Relaxed structures from a DFT study of the hcp Ru(0001) / Al-terminated θ-CuAl2(110) junction

They can include metastable forms and reference structures, such as a clean host or a free molecule. Learned potentials proposed many of the starting structures, and made any amorphous part.

The stack (Al40Cu24Ru65), relaxed in r2SCAN under constraints:
129
Lattice="9.7503 0 0 -4.9503 8.3998 0 0 0 34" pbc="T T F"
Ru 5.623 0.217 6.5
Ru 2.992 0.863 6.5
Ru 0.361 1.509 6.5
Ru 7.48 2.156 6.5
Ru 4.85 2.802 6.5
Ru 2.219 3.448 6.5
Ru -0.412 4.094 6.5
Ru 6.707 4.74 6.5
Ru 4.076 5.386 6.5
Ru 1.446 6.032 6.5
Ru -1.185 6.679 6.5
Ru -3.816 7.325 6.5
Ru 3.303 7.971 6.5
Ru 7.12 0.644 8.634
Ru 4.489 1.29 8.634
Ru 1.858 1.937 8.634
Ru -0.773 2.583 8.634
Ru 6.347 3.229 8.634
Ru 3.716 3.875 8.634
Ru 1.085 4.521 8.634
Ru -1.546 5.167 8.634
Ru 5.574 5.813 8.634
Ru 2.943 6.46 8.634
Ru 0.312 7.106 8.634
Ru -2.319 7.752 8.634
Ru -4.95 8.398 8.634
Ru 5.625 0.216 10.772
Ru 2.995 0.859 10.767
Ru 0.357 1.517 10.769
Ru 7.473 2.163 10.756
Ru 4.848 2.804 10.775
Ru 2.221 3.448 10.781
Ru -0.424 4.097 10.768
Ru 6.706 4.743 10.772
Ru 4.065 5.387 10.774
Ru 1.441 6.028 10.762
Ru -1.193 6.679 10.784
Ru -3.814 7.34 10.762
Ru 3.311 7.966 10.761
Ru 0.001 0.017 12.921
Ru 7.15 0.653 12.888
Ru 4.496 1.286 12.917
Ru 1.867 1.925 12.885
Ru -0.806 2.587 12.912
Ru 6.342 3.224 12.908
Ru 3.722 3.873 12.943
Ru 1.061 4.51 12.913
Ru -1.544 5.201 12.924
Ru 5.556 5.851 12.877
Ru 2.924 6.46 12.896
Ru 0.286 7.079 12.884
Ru -2.295 7.738 12.919
Ru 5.691 0.154 14.92
Ru 6.601 4.794 14.931
Ru 3.026 0.886 14.984
Ru 0.357 1.609 14.989
Ru 7.438 2.153 15.022
Ru 4.872 2.813 15.034
Ru 2.223 3.384 14.991
Ru -0.447 4.1 14.995
Ru 4.056 5.415 14.979
Ru 1.4 6 14.977
Ru -3.786 7.35 14.979
Ru 3.303 7.945 14.988
Ru -1.206 6.693 15.739
Al 0.005 0.236 16.964
Al 2.555 4.77 16.987
Al 4.75 0.46 17.055
Al -2.179 4.587 17.071
Cu 7.313 0.492 17.255
Cu -1.036 2.495 17.26
Cu 3.588 2.527 17.273
Cu 5.004 4.525 17.254
Cu 2.399 0.296 17.38
Cu 0.163 4.723 17.39
Cu -3.598 6.575 17.403
Cu 1.203 6.851 17.378
Al 1.274 2.502 17.936
Al 6.163 2.513 18.022
Al 3.675 6.715 18.237
Al -1.192 6.72 18.33
Al 8.619 1.104 19.43
Al 3.698 3.921 19.437
Al 3.626 1.125 19.461
Al -1.066 3.896 19.462
Al 6.209 5.207 19.493
Al 1.349 5.36 19.502
Al -3.742 8.075 19.504
Al 1.156 8.219 19.484
Al 1.283 2.511 20.729
Al 6.157 2.513 20.748
Al -1.194 6.714 20.945
Al 3.679 6.712 20.878
Cu 2.495 0.422 21.587
Cu 7.392 0.433 21.56
Cu -1.149 2.517 21.552
Cu 3.713 2.509 21.555
Cu 0.068 4.605 21.584
Cu 4.919 4.594 21.563
Cu -3.639 6.698 21.586
Cu 1.249 6.73 21.586
Al 0.081 0.414 22.328
Al 4.956 0.414 22.328
Al -2.394 4.614 22.328
Al 2.481 4.614 22.328
Al 2.455 1.843 23.681
Al 7.331 1.843 23.681
Al 0.107 3.185 23.681
Al 4.982 3.185 23.681
Al -0.02 6.043 23.681
Al 4.855 6.043 23.681
Al -2.368 7.385 23.681
Al 2.507 7.385 23.681
Al 0.081 0.414 25.033
Al 4.956 0.414 25.033
Al -2.394 4.614 25.033
Al 2.481 4.614 25.033
Cu 2.519 0.414 25.799
Cu 7.394 0.414 25.799
Cu -1.157 2.514 25.799
Cu 3.719 2.514 25.799
Cu 0.043 4.614 25.799
Cu 4.919 4.614 25.799
Cu -3.632 6.714 25.799
Cu 1.243 6.714 25.799
Al 1.281 2.514 26.565
Al 6.156 2.514 26.565
Al -1.194 6.714 26.565
Al 3.681 6.714 26.565

The stack (Al40Cu24Ru65), relaxed in r2SCAN under constraints:
129
Lattice="9.7503 0 0 -4.9503 8.3998 0 0 0 34" pbc="T T F"
Ru 5.623 0.217 6.5
Ru 2.992 0.863 6.5
Ru 0.361 1.509 6.5
Ru 7.48 2.156 6.5
Ru 4.85 2.802 6.5
Ru 2.219 3.448 6.5
Ru -0.412 4.094 6.5
Ru 6.707 4.74 6.5
Ru 4.076 5.386 6.5
Ru 1.446 6.032 6.5
Ru -1.185 6.679 6.5
Ru -3.816 7.325 6.5
Ru 3.303 7.971 6.5
Ru 7.12 0.644 8.634
Ru 4.489 1.29 8.634
Ru 1.858 1.937 8.634
Ru -0.773 2.583 8.634
Ru 6.347 3.229 8.634
Ru 3.716 3.875 8.634
Ru 1.085 4.521 8.634
Ru -1.546 5.167 8.634
Ru 5.574 5.813 8.634
Ru 2.943 6.46 8.634
Ru 0.312 7.106 8.634
Ru -2.319 7.752 8.634
Ru -4.95 8.398 8.634
Ru 5.619 0.225 10.769
Ru 2.984 0.871 10.757
Ru 0.359 1.511 10.776
Ru 7.483 2.156 10.781
Ru 4.838 2.805 10.768
Ru 2.217 3.451 10.772
Ru -0.424 4.095 10.774
Ru 6.703 4.735 10.762
Ru 4.069 5.387 10.784
Ru 1.448 6.048 10.762
Ru -1.177 6.674 10.761
Ru -3.814 7.323 10.772
Ru 3.307 7.966 10.767
Ru 7.129 0.633 12.885
Ru 4.456 1.295 12.913
Ru 1.854 1.932 12.908
Ru -0.767 2.581 12.944
Ru 6.323 3.218 12.913
Ru 3.718 3.909 12.925
Ru 1.067 4.559 12.877
Ru -1.565 5.168 12.896
Ru 5.548 5.786 12.885
Ru 2.967 6.446 12.918
Ru 0.312 7.124 12.921
Ru -2.289 7.76 12.888
Ru -4.942 8.394 12.916
Ru 2.112 3.503 14.932
Ru -3.748 7.262 14.92
Ru 5.619 0.317 14.989
Ru 2.949 0.861 15.023
Ru 0.384 1.521 15.034
Ru 7.485 2.092 14.991
Ru 4.815 2.807 14.994
Ru -0.432 4.123 14.98
Ru 6.662 4.708 14.977
Ru 1.476 6.058 14.978
Ru -1.185 6.653 14.987
Ru 3.338 7.993 14.984
Ru 4.056 5.4 15.739
Al -1.935 3.475 16.988
Al 0.316 7.342 16.964
Al 3.082 3.291 17.071
Al 5.06 7.564 17.056
Cu 4.226 1.2 17.261
Cu 8.849 1.232 17.272
Cu 0.515 3.23 17.255
Cu -2.126 7.596 17.255
Cu 5.424 3.428 17.391
Cu 1.663 5.279 17.401
Cu 6.464 5.555 17.38
Cu 2.709 7.4 17.379
Al 6.535 1.207 17.937
Al 1.674 1.218 18.022
Al -0.814 5.421 18.235
Al 4.068 5.425 18.33
Al -0.792 2.625 19.437
Al -0.821 8.208 19.43
Al 4.194 2.6 19.462
Al 1.719 3.911 19.492
Al 6.61 4.063 19.503
Al 1.519 6.778 19.503
Al -3.334 6.923 19.485
Al 3.936 8.229 19.461
Al 1.667 1.217 20.749
Al 6.543 1.214 20.729
Al -0.811 5.415 20.877
Al 4.066 5.417 20.946
Cu 4.111 1.22 21.553
Cu 8.973 1.212 21.555
Cu 0.429 3.297 21.563
Cu 5.328 3.308 21.585
Cu 1.621 5.402 21.586
Cu 6.509 5.433 21.587
Cu -2.048 7.536 21.561
Cu 2.805 7.525 21.587
Al 2.866 3.317 22.328
Al 7.741 3.317 22.328
Al 0.391 7.517 22.328
Al 5.266 7.517 22.328
Al 2.84 0.546 23.681
Al 7.715 0.546 23.681
Al 0.492 1.888 23.681
Al 5.367 1.888 23.681
Al 0.365 4.746 23.681
Al 5.24 4.746 23.681
Al -1.984 6.088 23.681
Al 2.892 6.088 23.681
Al 2.866 3.317 25.034
Al 7.741 3.317 25.034
Al 0.391 7.517 25.034
Al 5.266 7.517 25.034
Cu 4.104 1.217 25.799
Cu 8.979 1.217 25.799
Cu 0.428 3.317 25.799
Cu 5.304 3.317 25.799
Cu 1.628 5.417 25.799
Cu 6.504 5.417 25.799
Cu -2.047 7.517 25.799
Cu 2.828 7.517 25.799
Al 1.666 1.217 26.565
Al 6.541 1.217 26.565
Al -0.809 5.417 26.565
Al 4.066 5.417 26.565

The stack (Al40Cu24Ru65), relaxed in r2SCAN under constraints:
129
Lattice="9.7503 0 0 -4.9503 8.3998 0 0 0 34" pbc="T T F"
Ru 5.623 0.217 6.5
Ru 2.992 0.863 6.5
Ru 0.361 1.509 6.5
Ru 7.48 2.156 6.5
Ru 4.85 2.802 6.5
Ru 2.219 3.448 6.5
Ru -0.412 4.094 6.5
Ru 6.707 4.74 6.5
Ru 4.076 5.386 6.5
Ru 1.446 6.032 6.5
Ru -1.185 6.679 6.5
Ru -3.816 7.325 6.5
Ru 3.303 7.971 6.5
Ru 7.12 0.644 8.634
Ru 4.489 1.29 8.634
Ru 1.858 1.937 8.634
Ru -0.773 2.583 8.634
Ru 6.347 3.229 8.634
Ru 3.716 3.875 8.634
Ru 1.085 4.521 8.634
Ru -1.546 5.167 8.634
Ru 5.574 5.813 8.634
Ru 2.943 6.46 8.634
Ru 0.312 7.106 8.634
Ru -2.319 7.752 8.634
Ru -4.95 8.398 8.634
Ru 5.626 0.215 10.779
Ru 2.984 0.864 10.765
Ru 0.36 1.512 10.766
Ru 7.472 2.155 10.77
Ru 4.839 2.801 10.762
Ru 2.216 3.451 10.788
Ru -0.409 4.109 10.763
Ru 6.71 4.742 10.764
Ru 4.081 5.383 10.773
Ru 1.448 6.028 10.767
Ru -1.188 6.684 10.769
Ru -3.824 7.326 10.763
Ru 3.304 7.973 10.775
Ru 7.124 0.641 12.93
Ru 4.471 1.277 12.903
Ru 1.87 1.965 12.902
Ru -0.786 2.616 12.872
Ru 6.324 3.234 12.878
Ru 3.688 3.869 12.914
Ru 1.109 4.51 12.923
Ru -1.544 5.181 12.921
Ru 5.588 5.814 12.921
Ru 2.958 6.447 12.911
Ru 0.325 7.089 12.894
Ru -2.352 7.751 12.909
Ru -4.945 8.395 12.903
Ru 0.304 1.571 14.927
Ru 5.636 0.148 14.999
Ru 2.965 0.867 14.981
Ru 7.432 2.197 14.958
Ru 4.807 2.774 14.965
Ru -0.378 4.101 14.986
Ru 6.708 4.713 14.982
Ru 4.113 5.357 14.986
Ru 1.505 6.06 14.985
Ru -1.189 6.773 14.982
Ru -3.858 7.319 15.044
Ru 3.329 7.962 15.002
Ru 2.228 3.484 15.694
Al 8.486 1.279 17.016
Al 5.951 1.543 16.988
Al -1.456 5.367 16.955
Al 1.335 1.333 17.055
Cu 0.938 5.444 17.343
Cu 3.322 5.582 17.325
Cu 5.888 5.585 17.257
Cu -2.511 7.627 17.255
Cu 2.125 7.682 17.256
Cu 3.626 1.461 17.389
Cu -0.107 3.317 17.431
Cu 4.666 3.595 17.355
Al -0.193 7.63 17.9
Al 4.699 7.536 17.952
Al 2.304 3.515 18.281
Al 7.113 3.487 18.263
Al 7.137 0.694 19.439
Al -2.59 6.252 19.425
Al 2.137 6.305 19.419
Al 2.406 0.643 19.453
Al -0.037 1.962 19.499
Al 4.801 2.122 19.495
Al -0.258 4.834 19.494
Al 4.646 4.965 19.46
Al -0.182 7.672 20.703
Al 4.695 7.681 20.702
Al 2.281 3.461 20.91
Al 7.162 3.472 20.89
Cu 8.403 1.35 21.537
Cu 5.914 5.595 21.546
Cu -2.616 7.67 21.537
Cu 2.251 7.661 21.537
Cu 3.547 1.361 21.575
Cu -0.156 3.461 21.581
Cu 4.724 3.49 21.568
Cu 1.035 5.58 21.562
Al 1.088 1.371 22.31
Al 5.963 1.371 22.31
Al -1.388 5.571 22.31
Al 3.488 5.571 22.31
Al -1.413 2.8 23.663
Al 3.462 2.8 23.663
Al 1.113 4.142 23.663
Al 5.988 4.142 23.663
Al -3.888 7 23.663
Al 0.987 7 23.663
Al -1.362 8.342 23.663
Al 3.513 8.342 23.663
Al 1.088 1.371 25.015
Al 5.963 1.371 25.015
Al -1.388 5.571 25.015
Al 3.488 5.571 25.015
Cu 3.525 1.371 25.781
Cu 8.4 1.371 25.781
Cu -0.15 3.471 25.781
Cu 4.725 3.471 25.781
Cu 1.05 5.571 25.781
Cu 5.925 5.571 25.781
Cu -2.625 7.671 25.781
Cu 2.25 7.671 25.781
Al 2.288 3.471 26.547
Al 7.163 3.471 26.547
Al -0.188 7.671 26.547
Al 4.688 7.671 26.547

The stack (Al42Cu25Ru65), relaxed in r2SCAN under constraints:
132
Lattice="9.7503 0 0 -4.9503 8.3998 0 0 0 34" pbc="T T F"
Ru 5.623 0.217 6.5
Ru 2.992 0.863 6.5
Ru 0.361 1.509 6.5
Ru 7.48 2.156 6.5
Ru 4.85 2.802 6.5
Ru 2.219 3.448 6.5
Ru -0.412 4.094 6.5
Ru 6.707 4.74 6.5
Ru 4.076 5.386 6.5
Ru 1.446 6.032 6.5
Ru -1.185 6.679 6.5
Ru -3.816 7.325 6.5
Ru 3.303 7.971 6.5
Ru 7.12 0.644 8.634
Ru 4.489 1.29 8.634
Ru 1.858 1.937 8.634
Ru -0.773 2.583 8.634
Ru 6.347 3.229 8.634
Ru 3.716 3.875 8.634
Ru 1.085 4.521 8.634
Ru -1.546 5.167 8.634
Ru 5.574 5.813 8.634
Ru 2.943 6.46 8.634
Ru 0.312 7.106 8.634
Ru -2.319 7.752 8.634
Ru -4.95 8.398 8.634
Ru 5.636 0.216 10.764
Ru 2.986 0.866 10.76
Ru 0.352 1.505 10.773
Ru 7.473 2.153 10.781
Ru 4.86 2.81 10.763
Ru 2.213 3.444 10.764
Ru -0.43 4.091 10.771
Ru 6.709 4.744 10.787
Ru 4.077 5.398 10.771
Ru 1.448 6.042 10.763
Ru -1.183 6.663 10.762
Ru -3.823 7.322 10.78
Ru 3.297 7.977 10.77
Ru 4.498 1.29 12.848
Ru 9.725 0.012 12.928
Ru 1.838 1.918 12.893
Ru -0.781 2.567 12.912
Ru 6.378 3.244 12.946
Ru 3.705 3.886 12.869
Ru 1.067 4.53 12.862
Ru 5.57 5.796 12.937
Ru 2.959 6.474 12.925
Ru 0.295 7.116 12.896
Ru -2.289 7.741 12.857
Ru 7.125 0.646 12.969
Ru -1.557 5.17 12.967
Ru 4.805 2.798 14.894
Ru 2.176 3.454 14.906
Ru 1.464 6.021 14.923
Ru -3.755 7.41 14.909
Ru 5.576 0.234 14.986
Ru 3.029 0.892 14.954
Ru -0.367 4.036 14.983
Ru 3.987 5.345 15.017
Ru -1.208 6.694 15.033
Ru 0.341 1.499 15.065
Ru 7.476 2.167 15.078
Ru 3.339 7.961 15.111
Ru 6.714 4.739 15.189
Cu 3.274 2.66 16.949
Al 5.265 6.354 16.871
Cu 0.446 6.996 16.966
Al 1.83 0.533 17.134
Al 5.765 3.001 17.148
Al 1.91 4.827 17.14
Al 6.88 0.589 17.16
Al -0.974 4.923 17.161
Cu 0.59 2.807 17.594
Cu 9.232 0.562 17.814
Cu 4.388 0.728 17.945
Cu 2.967 6.882 17.985
Cu -1.849 7.004 18.122
Cu 4.169 4.686 18.285
Cu 6.656 4.887 18.295
Al 8.007 2.7 18.709
Al 2.874 2.716 19.197
Al 0.592 7.062 19.224
Al 5.545 7.116 19.238
Al 0.591 1.399 20.048
Al 7.939 0.001 20.104
Al 0.539 4.154 20.101
Al 3.058 0.066 20.21
Al 5.58 1.362 20.156
Al 2.924 5.574 20.212
Al 5.459 4.188 20.325
Al -1.742 5.544 20.255
Al 7.96 2.758 21.439
Al 3.077 2.73 21.791
Al 0.604 6.947 21.796
Al 5.479 6.942 21.784
Cu 9.165 0.672 22.291
Cu 0.605 2.743 22.321
Cu 5.549 2.731 22.324
Cu 3.044 6.953 22.348
Cu 4.322 0.648 22.371
Cu 1.83 4.833 22.351
Cu 6.748 4.832 22.374
Cu -1.834 6.959 22.359
Al 1.879 0.646 23.119
Al 6.754 0.646 23.119
Al -0.597 4.846 23.119
Al 4.279 4.846 23.119
Al -0.622 2.075 24.472
Al 4.253 2.075 24.472
Al 1.904 3.417 24.472
Al 6.779 3.417 24.472
Al -3.097 6.275 24.472
Al 1.778 6.275 24.472
Al -0.571 7.617 24.472
Al 4.304 7.617 24.472
Al 1.879 0.646 25.825
Al 6.754 0.646 25.825
Al -0.597 4.846 25.825
Al 4.279 4.846 25.825
Cu 4.316 0.646 26.59
Cu 9.191 0.646 26.59
Cu 0.641 2.746 26.59
Cu 5.516 2.746 26.59
Cu 1.841 4.846 26.59
Cu 6.716 4.846 26.59
Cu -1.834 6.946 26.59
Cu 3.041 6.946 26.59
Al 3.079 2.746 27.356
Al 7.954 2.746 27.356
Al 0.603 6.946 27.356
Al 5.479 6.946 27.356

One of the parted halves (Ru65), relaxed in r2SCAN with the first 26 atoms held:
65
Lattice="9.7503 0 0 -4.9503 8.3998 0 0 0 34" pbc="T T F"
Ru 5.623 0.217 6.5
Ru 2.992 0.863 6.5
Ru 0.361 1.509 6.5
Ru 7.48 2.156 6.5
Ru 4.85 2.802 6.5
Ru 2.219 3.448 6.5
Ru -0.412 4.094 6.5
Ru 6.707 4.74 6.5
Ru 4.076 5.386 6.5
Ru 1.446 6.032 6.5
Ru -1.185 6.679 6.5
Ru -3.816 7.325 6.5
Ru 3.303 7.971 6.5
Ru 7.12 0.644 8.634
Ru 4.489 1.29 8.634
Ru 1.858 1.937 8.634
Ru -0.773 2.583 8.634
Ru 6.347 3.229 8.634
Ru 3.716 3.875 8.634
Ru 1.085 4.521 8.634
Ru -1.546 5.167 8.634
Ru 5.574 5.813 8.634
Ru 2.943 6.46 8.634
Ru 0.312 7.106 8.634
Ru -2.319 7.752 8.634
Ru -4.95 8.398 8.634
Ru 5.62 0.218 10.768
Ru 2.989 0.864 10.768
Ru 0.358 1.511 10.768
Ru 7.477 2.157 10.768
Ru 4.846 2.803 10.768
Ru 2.216 3.449 10.768
Ru -0.415 4.095 10.768
Ru 6.704 4.741 10.768
Ru 4.073 5.387 10.768
Ru 1.442 6.034 10.768
Ru -1.188 6.679 10.768
Ru -3.819 7.326 10.768
Ru 3.3 7.972 10.768
Ru 7.119 0.646 12.92
Ru 4.489 1.291 12.919
Ru 1.857 1.938 12.919
Ru -0.773 2.584 12.918
Ru 6.346 3.23 12.919
Ru 3.715 3.876 12.919
Ru 1.084 4.522 12.919
Ru -1.546 5.168 12.92
Ru 5.573 5.814 12.919
Ru 2.942 6.46 12.919
Ru 0.311 7.107 12.918
Ru -2.32 7.753 12.919
Ru -4.95 8.399 12.918
Ru 5.623 0.223 14.973
Ru 2.986 0.87 14.972
Ru 0.36 1.514 14.973
Ru 7.476 2.162 14.973
Ru 4.848 2.806 14.973
Ru 2.216 3.454 14.972
Ru -0.414 4.099 14.973
Ru 6.705 4.746 14.972
Ru 4.074 5.391 14.973
Ru 1.442 6.038 14.973
Ru -1.188 6.682 14.972
Ru -3.818 7.331 14.973
Ru 3.3 7.976 14.972

One of the parted halves (Al40Cu24), relaxed in r2SCAN with the first 28 atoms held:
64
Lattice="9.7503 0 0 -4.9503 8.3998 0 0 0 34" pbc="T T F"
Al 0.081 0.414 22.328
Al 4.956 0.414 22.328
Al -2.394 4.614 22.328
Al 2.481 4.614 22.328
Al 2.455 1.843 23.681
Al 7.331 1.843 23.681
Al 0.107 3.185 23.681
Al 4.982 3.185 23.681
Al -0.02 6.043 23.681
Al 4.855 6.043 23.681
Al -2.368 7.385 23.681
Al 2.507 7.385 23.681
Al 0.081 0.414 25.033
Al 4.956 0.414 25.033
Al -2.394 4.614 25.033
Al 2.481 4.614 25.033
Cu 2.519 0.414 25.799
Cu 7.394 0.414 25.799
Cu -1.157 2.514 25.799
Cu 3.719 2.514 25.799
Cu 0.043 4.614 25.799
Cu 4.919 4.614 25.799
Cu -3.632 6.714 25.799
Cu 1.243 6.714 25.799
Al 1.281 2.514 26.565
Al 6.156 2.514 26.565
Al -1.194 6.714 26.565
Al 3.681 6.714 26.565
Al 0.079 0.415 16.914
Al 4.953 0.415 16.915
Al -2.397 4.615 16.913
Al 2.479 4.615 16.914
Cu 2.516 0.415 17.384
Cu 7.391 0.415 17.381
Cu -1.159 2.515 17.382
Cu 3.716 2.515 17.384
Cu 0.041 4.615 17.383
Cu 4.916 4.615 17.385
Cu -3.634 6.715 17.383
Cu 1.241 6.715 17.381
Al 1.278 2.515 18.057
Al 6.154 2.515 18.057
Al -1.196 6.714 18.057
Al 3.678 6.715 18.057
Al 3.76 1.094 19.49
Al 8.634 1.094 19.488
Al -1.2 3.934 19.489
Al 3.674 3.935 19.49
Al 1.284 5.295 19.488
Al 6.16 5.295 19.489
Al -3.676 8.135 19.49
Al 1.2 8.134 19.488
Al 1.281 2.514 20.795
Al 6.156 2.514 20.795
Al -1.195 6.713 20.795
Al 3.681 6.714 20.795
Cu 2.518 0.414 21.588
Cu 7.394 0.414 21.587
Cu -1.157 2.514 21.58
Cu 3.719 2.514 21.581
Cu 0.043 4.614 21.588
Cu 4.918 4.614 21.588
Cu -3.632 6.714 21.581
Cu 1.243 6.714 21.58
